Relaxed crystal structures

Mn2Th4P3N4 (I4/mmm), relaxed in r2SCAN:
{"group": "I4/mmm", "cell": {"a": 4.014, "c": 30.585}, "sites": [["P", "2a", 0, 0, 0], ["Th", "4e", 0, 0, 0.4348], ["N", "8g", 0, 0.5, 0.1045], ["Th", "4e", 0, 0, 0.1422], ["P", "4e", 0, 0, 0.2947], ["Mn", "4d", 0, 0.5, 0.25]]}

Th2PN2 (C2/m), relaxed in r2SCAN:
{"group": "C2/m", "cell": {"a": 15.006, "b": 4.098, "c": 8.24, "beta": 123.04}, "sites": [["P", "4i", 0.0285, 0, 0.156], ["Th", "4i", 0.1657, 0.5, 0.0519], ["Th", "4i", 0.1548, 0.5, 0.5112], ["N", "4i", 0.269, 0, 0.1489], ["N", "4i", 0.2382, 0, 0.6069]]}

Mn2Th4As3N4 (I4/mmm), relaxed in r2SCAN:
{"group": "I4/mmm", "cell": {"a": 4.052, "c": 31.433}, "sites": [["As", "2a", 0, 0, 0], ["Th", "4e", 0, 0, 0.4338], ["N", "8g", 0, 0.5, 0.1037], ["Th", "4e", 0, 0, 0.1401], ["As", "4e", 0, 0, 0.2983], ["Mn", "4d", 0, 0.5, 0.25]]}

Th2AsN2 (C2/m), relaxed in r2SCAN:
{"group": "C2/m", "cell": {"a": 15.173, "b": 4.13, "c": 8.193, "beta": 120.7}, "sites": [["As", "4i", 0.0241, 0, 0.1692], ["Th", "4i", 0.1668, 0.5, 0.0538], ["Th", "4i", 0.1599, 0.5, 0.5249], ["N", "4i", 0.264, 0, 0.1427], ["N", "4i", 0.2402, 0, 0.6107]]}

Na3Mn4N4 (P4/mmm), relaxed in r2SCAN:
{"group": "P4/mmm", "cell": {"a": 5.54, "c": 5.013}, "sites": [["Na", "1a", 0, 0, 0], ["Na", "2f", 0, 0.5, 0], ["Mn", "4k", 0.2522, 0.2522, 0.5], ["N", "1b", 0, 0, 0.5], ["N", "1d", 0.5, 0.5, 0.5], ["N", "2e", 0, 0.5, 0.5]]}
